Relaxed structures from a DFT study of these cases:
- the reaction OH* + Hacac → acac* + H2O (Hacac = acetylacetone (enol)) on wurtzite CoO(0001) with 5.7 bridging OH per nm² (a model of cobalt's native oxide)
- the reaction Hacac → acac* + H* (by O-H scission; Hacac = acetylacetone (enol)) on wurtzite CoO(0001) with 5.7 bridging OH per nm² (a model of cobalt's native oxide)
- acetylacetone (enol) adsorbed on wurtzite CoO(0001) with 5.7 bridging OH per nm² (a model of cobalt's native oxide)

They can include metastable forms and reference structures, such as a clean host or a free molecule. Learned potentials proposed many of the starting structures, and made any amorphous part.

A slab (C5Co48H22O57), relaxed in r2SCAN+rVV10 with the first 40 atoms held:
132
Lattice="12.7368 0 0 -6.3684 11.0304 0 0 0 30" pbc="T T F"
H 1.754 0.906 6.001
H 8.122 0.905 6.001
H 0.161 3.662 6
H 6.529 3.664 6.001
H -1.429 6.42 6.001
H 4.937 6.42 6.001
H -3.023 9.176 6.001
H 3.343 9.178 6.001
O 1.616 0.842 6.953
O 7.983 0.842 6.953
O 4.662 0.851 7.036
O 11.029 0.853 7.035
O 0.023 3.598 6.952
O 3.07 3.609 7.035
O 6.391 3.6 6.953
O 9.437 3.61 7.036
O -1.568 6.356 6.953
O 1.477 6.366 7.036
O 4.799 6.357 6.953
O 7.845 6.368 7.035
O -3.161 9.113 6.953
O -0.115 9.124 7.035
O 3.206 9.114 6.953
O 6.253 9.126 7.036
Co -0.131 1.685 7.573
Co 6.238 1.686 7.574
Co -1.722 4.443 7.574
Co 4.645 4.444 7.574
Co -3.314 7.199 7.574
Co 3.053 7.201 7.574
Co -4.906 9.958 7.574
Co 1.46 9.959 7.574
Co 3.228 1.888 7.74
Co 9.595 1.89 7.74
Co 1.635 4.645 7.739
Co 8.002 4.647 7.74
Co 0.044 7.403 7.741
Co 6.411 7.405 7.74
Co -1.55 10.16 7.74
Co 4.818 10.162 7.739
O 6.353 1.79 9.524
O -0.074 1.918 9.504
O 4.773 4.523 9.521
O -1.693 4.655 9.522
O 3.167 7.313 9.524
O -3.278 7.398 9.514
O 1.555 10.098 9.534
O -4.87 10.17 9.511
O 3.208 1.811 9.677
O 9.531 1.899 9.693
O 1.637 4.56 9.697
O 7.927 4.656 9.712
O 0.057 7.308 9.701
O 6.337 7.412 9.7
O -1.549 10.012 9.678
O 4.741 10.151 9.697
Co 1.513 0.985 10.15
Co -0.079 3.76 10.147
Co -1.67 6.508 10.142
Co -3.278 9.245 10.144
Co 7.924 0.886 10.212
Co 6.343 3.612 10.233
Co 4.751 6.361 10.164
Co 3.13 9.152 10.185
Co 4.791 0.847 10.286
Co 11.149 0.978 10.314
Co 3.232 3.642 10.39
Co 9.515 3.754 10.353
Co 1.648 6.394 10.389
Co 7.928 6.512 10.384
Co 0.051 9.146 10.398
Co 6.346 9.262 10.375
O 1.432 1.106 12.055
O 6.492 3.42 12.136
O -0.194 3.855 12.065
O 4.827 6.146 12.07
O -1.74 6.645 12.055
O 3.142 9.005 12.1
O -3.38 9.355 12.055
O 4.796 0.697 12.214
O 8.102 0.844 12.166
O 11.118 1.03 12.315
O 3.274 3.561 12.354
O 9.491 3.915 12.443
O 1.71 6.292 12.386
O 7.888 6.611 12.375
O 0.149 9.081 12.382
O 6.304 9.343 12.366
Co 9.495 2.057 12.51
Co -0.045 2.069 12.839
Co 3.366 7.221 12.832
Co 6.155 7.426 12.84
Co -3.242 7.594 12.846
Co 4.592 10.164 12.843
Co -4.829 10.367 12.848
Co 3.211 1.639 12.902
Co 6.433 1.622 12.888
Co 1.578 4.384 12.857
Co 7.757 4.723 12.923
Co -1.602 4.896 12.877
Co 0.015 7.197 12.862
Co -1.61 9.882 12.851
Co 4.946 4.413 13.003
Co 1.747 10.059 13.062
O 5.027 2.461 14.234
O 0.924 3.09 14.24
O 4.737 7.567 14.242
O -2.244 8.601 14.245
O 6.691 0.185 14.328
O 2.497 0.366 14.267
O 6.375 4.962 14.304
O -0.63 5.938 14.267
O 3.304 10.315 14.342
H 1.493 2.549 14.798
H -0.04 5.446 14.848
H 6.258 5.801 14.766
H -1.668 8.056 14.792
H 4.593 8.361 14.773
H 9.703 0.082 14.881
H -3.294 10.914 14.869
C 4.952 2.258 15.493
C 6.335 0.176 15.56
H 3.274 3.542 15.771
H 0.042 9.133 15.973
C 5.526 1.155 16.146
C 4.205 3.286 16.283
H 4.813 4.196 16.299
H 1.554 9.969 16.255
C 0.472 10.056 16.374
H 5.342 1.065 17.208
H 3.997 2.97 17.303
H 0.212 10.14 17.427

A slab (C5Co48H22O57), relaxed in r2SCAN+rVV10 with the first 40 atoms held:
132
Lattice="12.7368 0 0 -6.3684 11.0304 0 0 0 30" pbc="T T F"
H 1.754 0.906 6.001
H 8.122 0.905 6.001
H 0.161 3.662 6
H 6.529 3.664 6.001
H -1.429 6.42 6.001
H 4.937 6.42 6.001
H -3.023 9.176 6.001
H 3.343 9.178 6.001
O 1.616 0.842 6.953
O 7.983 0.842 6.953
O 4.662 0.851 7.036
O 11.029 0.853 7.035
O 0.023 3.598 6.952
O 3.07 3.609 7.035
O 6.391 3.6 6.953
O 9.437 3.61 7.036
O -1.568 6.356 6.953
O 1.477 6.366 7.036
O 4.799 6.357 6.953
O 7.845 6.368 7.035
O -3.161 9.113 6.953
O -0.115 9.124 7.035
O 3.206 9.114 6.953
O 6.253 9.126 7.036
Co -0.131 1.685 7.573
Co 6.238 1.686 7.574
Co -1.722 4.443 7.574
Co 4.645 4.444 7.574
Co -3.314 7.199 7.574
Co 3.053 7.201 7.574
Co -4.906 9.958 7.574
Co 1.46 9.959 7.574
Co 3.228 1.888 7.74
Co 9.595 1.89 7.74
Co 1.635 4.645 7.739
Co 8.002 4.647 7.74
Co 0.044 7.403 7.741
Co 6.411 7.405 7.74
Co -1.55 10.16 7.74
Co 4.818 10.162 7.739
O 6.351 1.787 9.522
O -0.062 1.916 9.501
O 4.774 4.521 9.52
O -1.687 4.649 9.522
O 3.17 7.31 9.524
O -3.276 7.395 9.513
O 1.559 10.088 9.532
O -4.867 10.166 9.512
O 3.212 1.812 9.677
O 9.533 1.904 9.701
O 1.642 4.558 9.698
O 7.929 4.653 9.712
O 0.06 7.303 9.7
O 6.338 7.411 9.7
O -1.545 10.01 9.679
O 4.744 10.147 9.696
Co -0.072 3.755 10.146
Co -1.667 6.505 10.14
Co -3.273 9.241 10.145
Co 7.924 0.879 10.198
Co 1.521 0.98 10.152
Co 6.343 3.608 10.229
Co 4.752 6.359 10.164
Co 3.134 9.148 10.188
Co 4.793 0.845 10.289
Co 11.157 0.977 10.302
Co 3.237 3.64 10.394
Co 9.521 3.766 10.364
Co 1.652 6.391 10.39
Co 7.928 6.51 10.383
Co 0.052 9.14 10.398
Co 6.35 9.26 10.376
O 1.444 1.098 12.057
O 6.487 3.414 12.132
O -0.184 3.854 12.063
O 4.826 6.147 12.07
O -1.746 6.627 12.052
O 3.147 9.011 12.105
O -3.378 9.345 12.056
O 4.791 0.689 12.214
O 8.068 0.831 12.153
O 11.143 1.035 12.301
O 3.279 3.561 12.358
O 9.491 3.885 12.428
O 1.713 6.296 12.386
O 7.89 6.602 12.371
O 0.145 9.065 12.38
O 6.307 9.338 12.368
Co 9.489 2.011 12.505
Co -0.028 2.071 12.839
Co 3.369 7.225 12.833
Co 6.159 7.419 12.838
Co -3.242 7.584 12.847
Co 4.601 10.173 12.839
Co -4.825 10.36 12.85
Co 3.215 1.635 12.909
Co 6.423 1.62 12.893
Co 1.584 4.388 12.857
Co 7.764 4.708 12.91
Co -1.612 4.875 12.871
Co 0.007 7.18 12.859
Co -1.609 9.874 12.854
Co 4.952 4.413 12.999
Co 1.737 10.051 13.057
O 5.021 2.448 14.242
O 0.932 3.096 14.243
O 4.742 7.562 14.244
O -2.241 8.587 14.246
O 6.67 0.164 14.325
O 2.501 0.356 14.271
O 6.387 4.949 14.298
O -0.637 5.916 14.262
O 3.299 10.343 14.325
H 1.499 2.557 14.806
H -0.047 5.422 14.841
H 6.28 5.785 14.768
H -1.666 8.041 14.794
H 4.609 8.353 14.78
H 9.7 0.089 14.893
H -3.293 10.902 14.874
C 4.959 2.25 15.503
C 6.334 0.164 15.563
H 3.271 3.514 15.808
H 0.03 9.124 15.995
C 5.536 1.149 16.155
H 1.557 9.949 16.232
C 4.222 3.284 16.295
H 4.816 4.203 16.27
C 0.478 10.047 16.376
H 5.368 1.066 17.22
H 4.051 2.988 17.327
H 0.245 10.143 17.434

A slab (C5Co48H24O58), relaxed in r2SCAN+rVV10 with the first 40 atoms held:
135
Lattice="12.7368 0 0 -6.3684 11.0304 0 0 0 30" pbc="T T F"
H 1.754 0.906 6.001
H 8.122 0.905 6.001
H 0.161 3.662 6
H 6.529 3.664 6.001
H -1.429 6.42 6.001
H 4.937 6.42 6.001
H -3.023 9.176 6.001
H 3.343 9.178 6.001
O 1.616 0.842 6.953
O 7.983 0.842 6.953
O 4.662 0.851 7.036
O 11.029 0.853 7.035
O 0.023 3.598 6.952
O 3.07 3.609 7.035
O 6.391 3.6 6.953
O 9.437 3.61 7.036
O -1.568 6.356 6.953
O 1.477 6.366 7.036
O 4.799 6.357 6.953
O 7.845 6.368 7.035
O -3.161 9.113 6.953
O -0.115 9.124 7.035
O 3.206 9.114 6.953
O 6.253 9.126 7.036
Co -0.131 1.685 7.573
Co 6.238 1.686 7.574
Co -1.722 4.443 7.574
Co 4.645 4.444 7.574
Co -3.314 7.199 7.574
Co 3.053 7.201 7.574
Co -4.906 9.958 7.574
Co 1.46 9.959 7.574
Co 3.228 1.888 7.74
Co 9.595 1.89 7.74
Co 1.635 4.645 7.739
Co 8.002 4.647 7.74
Co 0.044 7.403 7.741
Co 6.411 7.405 7.74
Co -1.55 10.16 7.74
Co 4.818 10.162 7.739
O 6.343 1.77 9.518
O -0.072 1.895 9.516
O 4.759 4.531 9.513
O -1.668 4.658 9.513
O 3.166 7.295 9.515
O -3.265 7.413 9.511
O 1.572 10.049 9.515
O -4.863 10.182 9.513
O 3.254 1.793 9.7
O 9.545 1.92 9.702
O 1.653 4.551 9.7
O 7.946 4.675 9.701
O 0.064 7.308 9.704
O 6.355 7.437 9.699
O -1.529 10.067 9.703
O 4.755 10.193 9.701
Co 7.952 0.867 10.127
Co 6.359 3.617 10.134
Co -0.068 3.743 10.14
Co 4.768 6.377 10.124
Co -1.663 6.505 10.136
Co 3.171 9.139 10.143
Co -3.259 9.264 10.123
Co 1.535 0.996 10.156
Co 4.824 0.87 10.419
Co 11.134 1.011 10.387
Co 3.237 3.625 10.401
Co 9.538 3.77 10.381
Co 1.649 6.385 10.392
Co 7.942 6.526 10.383
Co 0.053 9.145 10.395
Co 6.347 9.287 10.378
O 8.063 0.666 12.031
O 6.46 3.422 12.039
O 4.867 6.185 12.029
O -3.357 9.351 12.036
O 1.482 1.115 12.072
O -0.155 3.846 12.058
O -1.751 6.61 12.052
O 3.259 8.934 12.051
O 4.906 0.755 12.407
O 11.102 1.077 12.388
O 3.307 3.56 12.378
O 9.5 3.842 12.378
O 1.72 6.297 12.392
O 7.891 6.591 12.378
O 0.13 9.046 12.395
O 6.291 9.351 12.376
Co 6.584 1.665 12.838
Co 9.386 1.924 12.839
Co -0.018 2.069 12.844
Co 4.988 4.434 12.838
Co 7.784 4.672 12.85
Co -1.626 4.834 12.841
Co 3.394 7.181 12.845
Co 6.181 7.438 12.846
Co -3.236 7.58 12.839
Co -4.828 10.346 12.819
Co 1.596 4.395 12.865
Co -0.008 7.153 12.874
Co -1.616 9.885 12.863
Co 1.79 9.952 12.859
Co 4.582 10.191 12.86
Co 3.187 1.653 13.027
O -0.645 5.86 14.244
O -2.269 8.608 14.239
O 2.47 0.253 14.284
O 7.99 2.002 14.257
O 0.956 3.112 14.253
O 6.383 4.777 14.263
O 4.772 7.481 14.27
O 3.169 10.295 14.272
O 4.518 2.283 14.741
H 9.406 0.087 14.76
H 7.86 2.793 14.794
H -0.056 5.352 14.812
H 6.262 5.593 14.764
H -1.679 8.127 14.828
H 4.637 8.255 14.828
H -3.346 10.73 14.849
H 5.185 0.862 14.894
H 1.529 2.625 14.855
O 5.772 0.214 15.401
H 3.914 4.687 15.394
C 4.802 2.802 15.861
C 4.125 4.069 16.268
C 6.172 0.881 16.466
C 5.704 2.147 16.741
H 3.169 3.812 16.739
H 1.607 10.854 16.712
H 4.715 4.635 16.988
C 7.122 0.132 17.321
H 6.016 2.636 17.652
H 0.28 10.248 17.686
H 7.463 0.729 18.163
